Relaxed structures from a DFT study of these cases:
- atomic O on the Al-terminated Al3Ti(110) surface; 1.4 O atoms/nm²
- subsurface interstitial O under the Al-terminated Al3Ti(110) surface; 1.4 O atoms/nm²
- inward diffusion of O at the Al-terminated Al3Ti(110) surface; 1.4 O atoms/nm²
- outward diffusion of O at the Al-terminated Al3Ti(110) surface; 1.4 O atoms/nm²
- the transition state for diffusion of O into the Al-terminated Al3Ti(110) surface; 1.4 O atoms/nm²

They can include metastable forms, forms that only their symmetry keeps from distorting, and reference structures, such as a clean host or a free molecule. Many lattices were held, and may come from another functional. Learned potentials proposed many of the starting structures, and made any amorphous part.

A slab (42 Al, 1 O and 12 Ti atoms), relaxed in rev-vdW-DF2 with the first 18 atoms held:
55
Lattice="9.1961 0 0 -4.0263 7.6053 0 0 0 24.3" pbc="T T F"
Al 4.598 0 5.5
Al 6.992 1.268 5.5
Al 0.191 2.535 5.5
Al 2.585 3.803 5.5
Al 4.979 5.07 5.5
Al -1.823 6.338 5.5
Ti 0 0 6.854
Al 2.394 1.268 6.854
Ti 4.789 2.535 6.854
Al -2.013 3.803 6.854
Ti 0.381 5.07 6.854
Al 2.776 6.338 6.854
Al 4.598 0 8.209
Al 6.992 1.268 8.209
Al 0.191 2.535 8.209
Al 2.585 3.803 8.209
Al 4.979 5.07 8.209
Al -1.823 6.338 8.209
Ti 2.394 1.268 9.646
Al 4.789 2.533 9.562
Ti -2.012 3.802 9.632
Al 0.382 5.07 9.565
Ti 2.776 6.337 9.632
Al -4.024 7.604 9.562
Al 4.597 0.003 10.936
Al 6.992 1.268 10.929
Al 0.194 2.534 10.938
Al 2.585 3.799 10.938
Al 4.98 5.071 10.929
Al -1.823 6.341 10.936
Ti 4.797 2.536 12.253
Al -2.009 3.802 12.315
Ti 0.378 5.077 12.263
Al 2.774 6.334 12.315
Ti 5.165 7.599 12.253
Al 2.395 1.268 12.36
Al 4.601 0.008 13.645
Al 6.989 1.275 13.635
Al 0.187 2.531 13.638
Al 2.591 3.803 13.637
Al 4.976 5.078 13.635
Al -1.83 6.341 13.645
Ti -1.997 3.814 15.021
Ti 2.757 6.331 15.021
Al 4.808 2.558 15.143
Al 0.361 5.109 15.143
Al 5.14 7.603 15.143
Ti 2.355 1.343 15.169
Al 4.578 0.007 16.312
Al 6.947 1.208 16.286
Al 0.012 2.553 16.323
Al 2.671 3.961 16.323
Al 5.055 5.074 16.285
Al -1.818 6.358 16.312
O 1.733 2.519 16.832

A slab (42 Al, 1 O and 12 Ti atoms), relaxed in rev-vdW-DF2 with the first 18 atoms held:
55
Lattice="9.1961 0 0 -4.0263 7.6053 0 0 0 24.3" pbc="T T F"
Al 4.598 0 5.5
Al 6.992 1.268 5.5
Al 0.191 2.535 5.5
Al 2.585 3.803 5.5
Al 4.979 5.07 5.5
Al -1.823 6.338 5.5
Ti 0 0 6.854
Al 2.394 1.268 6.854
Ti 4.789 2.535 6.854
Al -2.013 3.803 6.854
Ti 0.381 5.07 6.854
Al 2.776 6.338 6.854
Al 4.598 0 8.209
Al 6.992 1.268 8.209
Al 0.191 2.535 8.209
Al 2.585 3.803 8.209
Al 4.979 5.07 8.209
Al -1.823 6.338 8.209
Al 9.191 0.001 9.579
Ti 2.395 1.267 9.606
Al 4.79 2.536 9.554
Ti 7.181 3.804 9.626
Al 0.387 5.062 9.568
Ti 2.773 6.344 9.649
Al 4.613 0.001 10.928
Al 2.585 3.816 10.926
Al 4.97 5.081 10.934
Al -1.819 6.327 10.922
Al 7.007 1.27 10.952
Al 0.199 2.523 10.962
Al 2.478 1.245 12.245
Ti 4.776 2.554 12.247
Al 7.151 3.785 12.296
Ti 0.379 5.048 12.278
Ti 0.03 0.042 12.362
Al 2.779 6.356 12.375
Al 2.541 3.765 13.624
Al 4.936 5.057 13.644
Al -1.781 6.238 13.603
Al 0.512 7.577 13.646
Al 6.818 1.291 13.672
Al 0.059 2.688 13.731
O 0.322 0.886 14.2
Ti 2.249 1.181 14.995
Ti 7.093 3.788 15.024
Al 4.667 2.51 15.109
Ti 2.685 6.316 15.11
Al 0.312 5.073 15.221
Al 5.003 7.6 15.767
Al 6.831 1.319 16.335
Al 2.458 3.722 16.283
Al 4.88 4.98 16.294
Al -1.921 6.285 16.282
Al 0.458 7.59 16.309
Al -0.025 2.692 16.52

A slab (42 Al, 1 O and 12 Ti atoms), relaxed in rev-vdW-DF2 with the first 18 atoms held:
55
Lattice="9.1961 0 0 -4.0263 7.6053 0 0 0 24.3" pbc="T T F"
Al 4.598 0 5.5
Al 6.992 1.268 5.5
Al 0.191 2.535 5.5
Al 2.585 3.803 5.5
Al 4.979 5.07 5.5
Al -1.823 6.338 5.5
Ti 0 0 6.854
Al 2.394 1.268 6.854
Ti 4.789 2.535 6.854
Al -2.013 3.803 6.854
Ti 0.381 5.07 6.854
Al 2.776 6.338 6.854
Al 4.598 0 8.209
Al 6.992 1.268 8.209
Al 0.191 2.535 8.209
Al 2.585 3.803 8.209
Al 4.979 5.07 8.209
Al -1.823 6.338 8.209
Al -0.003 0.006 9.518
Al 4.781 2.535 9.574
Ti -2.019 3.813 9.632
Al 0.386 5.077 9.574
Ti 2.383 1.264 9.653
Ti 2.785 6.346 9.653
Al 6.967 1.274 10.914
Al 0.2 2.56 10.914
Al 2.591 3.809 10.948
Al 4.981 5.054 10.932
Al -1.809 6.327 10.932
Al 0.563 7.604 10.948
Ti -4.025 7.603 12.18
Ti 4.815 2.541 12.295
Al -2.012 3.802 12.348
Ti 0.362 5.052 12.295
Al 2.417 1.303 12.368
Al 2.734 6.339 12.367
Al 2.637 3.809 13.669
Al 4.976 5.097 13.655
Al -1.842 6.356 13.655
Al 0.538 7.566 13.668
O -0.535 1.011 13.755
Al 6.816 1.304 13.76
Al 0.26 2.701 13.761
Ti 2.445 1.307 15.135
Ti -2.037 3.85 15.088
Ti 2.715 6.318 15.135
Al 4.78 2.589 15.25
Al 0.343 5.108 15.249
Al -0.034 0.065 15.362
Al 4.575 0.041 16.346
Al 2.565 3.845 16.346
Al 4.959 5.116 16.314
Al -1.848 6.381 16.314
Al 6.955 1.304 16.428
Al 0.184 2.587 16.429

A slab (42 Al, 1 O and 12 Ti atoms), relaxed in rev-vdW-DF2 with the first 18 atoms held:
55
Lattice="9.1961 0 0 -4.0263 7.6053 0 0 0 24.3" pbc="T T F"
Al 4.598 0 5.5
Al 6.992 1.268 5.5
Al 0.191 2.535 5.5
Al 2.585 3.803 5.5
Al 4.979 5.07 5.5
Al -1.823 6.338 5.5
Ti 0 0 6.854
Al 2.394 1.268 6.854
Ti 4.789 2.535 6.854
Al -2.013 3.803 6.854
Ti 0.381 5.07 6.854
Al 2.776 6.338 6.854
Al 4.598 0 8.209
Al 6.992 1.268 8.209
Al 0.191 2.535 8.209
Al 2.585 3.803 8.209
Al 4.979 5.07 8.209
Al -1.823 6.338 8.209
Ti 2.394 1.263 9.638
Al 4.789 2.534 9.558
Ti -2.009 3.801 9.638
Al 0.385 5.068 9.573
Ti 2.771 6.346 9.604
Al 5.17 7.601 9.573
Al 4.585 0.003 10.93
Al 6.997 1.28 10.93
Al 0.211 2.534 10.947
Al 2.595 3.819 10.936
Al 4.959 5.071 10.937
Al -1.834 6.319 10.947
Ti 4.795 2.521 12.246
Al 2.407 1.218 12.328
Al -1.981 3.764 12.328
Ti 0.393 5.069 12.29
Al 2.735 6.414 12.273
Ti 5.163 7.594 12.291
Al 2.493 3.689 13.577
Al 5.123 5.081 13.581
Al 4.587 0.014 13.657
Al 6.985 1.284 13.657
Al 0.152 2.517 13.668
Al -1.788 6.359 13.668
O 3.619 4.737 14.613
Ti 2.378 1.277 15.058
Ti -2.012 3.821 15.058
Ti 2.723 6.436 15.058
Al -0.003 0.016 15.232
Al 4.81 2.496 15.227
Al 0.369 5.082 15.231
Al 4.568 0.038 16.342
Al 6.977 1.314 16.342
Al 0.17 2.552 16.306
Al -1.825 6.365 16.306
Al 2.614 3.79 16.401
Al 4.975 5.039 16.406

A slab (42 Al, 1 O and 12 Ti atoms), relaxed in rev-vdW-DF2 with the first 18 atoms held:
55
Lattice="9.1961 0 0 -4.0263 7.6053 0 0 0 24.3" pbc="T T F"
Al 4.598 0 5.5
Al 6.992 1.268 5.5
Al 0.191 2.535 5.5
Al 2.585 3.803 5.5
Al 4.979 5.07 5.5
Al -1.823 6.338 5.5
Ti 0 0 6.854
Al 2.394 1.268 6.854
Ti 4.789 2.535 6.854
Al -2.013 3.803 6.854
Ti 0.381 5.07 6.854
Al 2.776 6.338 6.854
Al 4.598 0 8.209
Al 6.992 1.268 8.209
Al 0.191 2.535 8.209
Al 2.585 3.803 8.209
Al 4.979 5.07 8.209
Al -1.823 6.338 8.209
Al 5.155 7.593 9.549
Ti 2.428 1.249 9.635
Al 4.778 2.532 9.567
Ti 7.143 3.769 9.59
Al 0.44 4.978 9.582
Ti 2.751 6.334 9.66
Al 0.291 2.411 10.943
Al 4.946 5.094 10.937
Al 4.655 0.071 10.957
Al 7.039 1.286 10.95
Al 2.597 3.806 10.964
O -1.042 4.956 10.989
Al -1.917 6.585 10.971
Ti 4.869 2.583 12.272
Al -1.905 3.722 12.343
Ti -3.971 7.604 12.301
Al 2.471 1.312 12.378
Ti 0.489 5.122 12.381
Al 2.849 6.372 12.36
Al 5.065 5.097 13.642
Al 4.651 0.042 13.671
Al 7.061 1.266 13.686
Al 0.262 2.564 13.655
Al 2.67 3.838 13.687
Al -1.773 6.417 13.739
Ti -1.934 3.85 15.032
Ti 2.458 1.319 15.09
Ti 2.839 6.377 15.078
Al 0.067 0.041 15.238
Al 4.865 2.581 15.199
Al 0.451 5.121 15.269
Al 4.663 0.058 16.332
Al 7.056 1.321 16.327
Al 0.252 2.579 16.309
Al 2.664 3.849 16.335
Al 5.056 5.113 16.302
Al -1.754 6.387 16.362

A slab (42 Al, 1 O and 12 Ti atoms), relaxed in rev-vdW-DF2 with the first 18 atoms held:
55
Lattice="9.1961 0 0 -4.0263 7.6053 0 0 0 24.3" pbc="T T F"
Al 4.598 0 5.5
Al 6.992 1.268 5.5
Al 0.191 2.535 5.5
Al 2.585 3.803 5.5
Al 4.979 5.07 5.5
Al -1.823 6.338 5.5
Ti 0 0 6.854
Al 2.394 1.268 6.854
Ti 4.789 2.535 6.854
Al -2.013 3.803 6.854
Ti 0.381 5.07 6.854
Al 2.776 6.338 6.854
Al 4.598 0 8.209
Al 6.992 1.268 8.209
Al 0.191 2.535 8.209
Al 2.585 3.803 8.209
Al 4.979 5.07 8.209
Al -1.823 6.338 8.209
Al 9.157 0.038 9.576
Al 4.776 2.537 9.571
Ti 7.162 3.777 9.594
Al 0.357 5.08 9.561
Ti 2.388 1.259 9.669
Ti 2.76 6.334 9.655
Al 4.63 0.044 10.928
Al 2.617 3.793 10.938
Al 4.984 5.078 10.949
Al -1.877 6.381 10.851
Al 6.996 1.282 10.956
Al 0.184 2.567 10.963
Ti -0.024 0.048 12.306
Ti 4.81 2.556 12.292
Ti 0.532 5.082 12.278
Al 2.384 1.294 12.363
Al -1.978 3.773 12.382
Al 2.817 6.384 12.354
O -1.349 5.58 12.452
Al 4.628 0.083 13.714
Al 6.996 1.278 13.698
Al 0.171 2.564 13.706
Al 2.607 3.785 13.68
Al 4.944 5.067 13.68
Al -2.026 6.463 13.897
Ti 2.349 1.258 15.073
Ti 2.709 6.312 15.072
Al 4.747 2.518 15.246
Ti 7.127 3.756 15.217
Al 9.113 0.018 15.264
Al 0.334 5.027 15.318
Al 2.536 3.78 16.343
Al 4.911 5.074 16.336
Al 6.927 1.233 16.366
Al 0.155 2.497 16.387
Al -1.844 6.29 16.449
Al 0.52 7.58 16.357

A slab (42 Al, 1 O and 12 Ti atoms), relaxed in rev-vdW-DF2 with the first 18 atoms held:
55
Lattice="9.1961 0 0 -4.0263 7.6053 0 0 0 24.3" pbc="T T F"
Al 4.598 0 5.5
Al 6.992 1.268 5.5
Al 0.191 2.535 5.5
Al 2.585 3.803 5.5
Al 4.979 5.07 5.5
Al -1.823 6.338 5.5
Ti 0 0 6.854
Al 2.394 1.268 6.854
Ti 4.789 2.535 6.854
Al -2.013 3.803 6.854
Ti 0.381 5.07 6.854
Al 2.776 6.338 6.854
Al 4.598 0 8.209
Al 6.992 1.268 8.209
Al 0.191 2.535 8.209
Al 2.585 3.803 8.209
Al 4.979 5.07 8.209
Al -1.823 6.338 8.209
Al 0.386 5.075 9.539
Al 9.193 0.001 9.574
Ti 2.388 1.278 9.627
Al 4.794 2.536 9.568
Ti -1.997 3.803 9.644
Ti 2.774 6.33 9.634
Al 4.582 0.032 10.885
Al 0.187 2.53 10.939
Al 2.59 3.796 10.942
Al 5.021 5.05 10.922
Al -1.814 6.337 10.939
Al 6.998 1.259 10.95
Ti 0.364 5.091 12.233
Ti 0.02 0.012 12.294
Al 2.395 1.239 12.302
Ti 4.811 2.492 12.288
Al 2.908 6.303 12.264
Al -2.014 3.804 12.356
O 1.519 6.076 13.531
Al 4.558 0.139 13.687
Al 7.042 1.329 13.666
Al 0.215 2.579 13.666
Al 2.694 3.641 13.688
Al 4.986 5.053 13.658
Al -1.85 6.329 13.661
Ti 2.408 1.23 15.029
Ti -1.993 3.813 15.108
Ti 2.748 6.328 15.144
Al 4.822 2.527 15.231
Al 5.163 7.582 15.162
Al 0.355 5.017 15.691
Al 6.982 1.265 16.324
Al 0.199 2.442 16.337
Al 2.602 3.754 16.32
Al 4.994 5.049 16.32
Al -1.844 6.364 16.336
Al 4.561 0.04 16.382

A slab (42 Al, 1 O and 12 Ti atoms), relaxed in rev-vdW-DF2 with the first 18 atoms held:
55
Lattice="9.1961 0 0 -4.0263 7.6053 0 0 0 24.3" pbc="T T F"
Al 4.598 0 5.5
Al 6.992 1.268 5.5
Al 0.191 2.535 5.5
Al 2.585 3.803 5.5
Al 4.979 5.07 5.5
Al -1.823 6.338 5.5
Ti 0 0 6.854
Al 2.394 1.268 6.854
Ti 4.789 2.535 6.854
Al -2.013 3.803 6.854
Ti 0.381 5.07 6.854
Al 2.776 6.338 6.854
Al 4.598 0 8.209
Al 6.992 1.268 8.209
Al 0.191 2.535 8.209
Al 2.585 3.803 8.209
Al 4.979 5.07 8.209
Al -1.823 6.338 8.209
Al 0.001 0.002 9.561
Ti 2.393 1.271 9.632
Al 4.788 2.535 9.567
Ti 7.181 3.802 9.636
Al 0.381 5.069 9.573
Ti 2.777 6.34 9.632
Al 6.993 1.269 10.934
Al 0.189 2.54 10.947
Al 2.586 3.802 10.93
Al 4.98 5.069 10.937
Al -1.826 6.341 10.926
Al 0.567 7.604 10.935
Ti 0 0.008 12.254
Al 2.39 1.282 12.319
Ti 4.792 2.531 12.275
Al 7.177 3.802 12.33
Ti 0.366 5.066 12.285
Al 2.775 6.335 12.316
Al 6.993 1.262 13.638
Al 2.617 3.791 13.626
Al -1.847 6.384 13.599
Al 0.571 7.593 13.635
Al 0.197 2.546 13.678
Al 4.985 5.067 13.652
Ti 2.796 6.355 15.035
Ti 2.446 1.248 15.054
Ti -1.987 3.833 15.084
Al 0.518 5.105 15.066
Al 5.186 7.549 15.088
Al 4.811 2.583 15.203
Al 4.659 0.085 16.275
Al 7.058 1.267 16.303
Al 2.605 3.812 16.286
O -0.837 4.891 16.282
Al 4.941 5.136 16.337
Al 0.309 2.284 16.392
Al -1.86 6.435 16.428

A slab (42 Al, 1 O and 12 Ti atoms), relaxed in rev-vdW-DF2 with the first 18 atoms held:
55
Lattice="9.1961 0 0 -4.0263 7.6053 0 0 0 24.3" pbc="T T F"
Al 4.598 0 5.5
Al 6.992 1.268 5.5
Al 0.191 2.535 5.5
Al 2.585 3.803 5.5
Al 4.979 5.07 5.5
Al -1.823 6.338 5.5
Ti 0 0 6.854
Al 2.394 1.268 6.854
Ti 4.789 2.535 6.854
Al -2.013 3.803 6.854
Ti 0.381 5.07 6.854
Al 2.776 6.338 6.854
Al 4.598 0 8.209
Al 6.992 1.268 8.209
Al 0.191 2.535 8.209
Al 2.585 3.803 8.209
Al 4.979 5.07 8.209
Al -1.823 6.338 8.209
Ti 2.387 1.281 9.641
Al 4.819 2.525 9.559
Al 0.387 5.058 9.561
Al 5.161 7.574 9.559
Ti -1.984 3.809 9.663
Ti 2.754 6.317 9.663
Al 4.594 0.04 10.916
Al 6.985 1.276 10.949
Al 0.198 2.464 10.909
Al 2.641 3.757 10.909
Al 4.977 5.081 10.948
Al -1.853 6.364 10.916
Ti 9.186 0.002 12.283
Al 2.447 1.169 12.347
Ti 4.794 2.545 12.283
Al 7.156 3.814 12.347
Ti 0.322 5.183 12.25
Al 2.782 6.367 12.347
O 1.213 3.501 12.558
Al 6.96 1.284 13.641
Al 4.984 5.107 13.641
Al 4.6 0.018 13.692
Al 0.171 2.394 13.742
Al 2.714 3.74 13.743
Al -1.838 6.346 13.692
Ti 2.405 1.249 15.102
Ti -2.011 3.802 15.059
Ti 2.776 6.336 15.059
Al 4.807 2.508 15.241
Al 5.183 7.576 15.24
Al 0.357 5.117 15.258
Al 4.607 0.004 16.343
Al 7.019 1.26 16.296
Al 0.203 2.567 16.343
Al 2.553 3.812 16.343
Al 4.971 5.045 16.296
Al -1.83 6.333 16.343
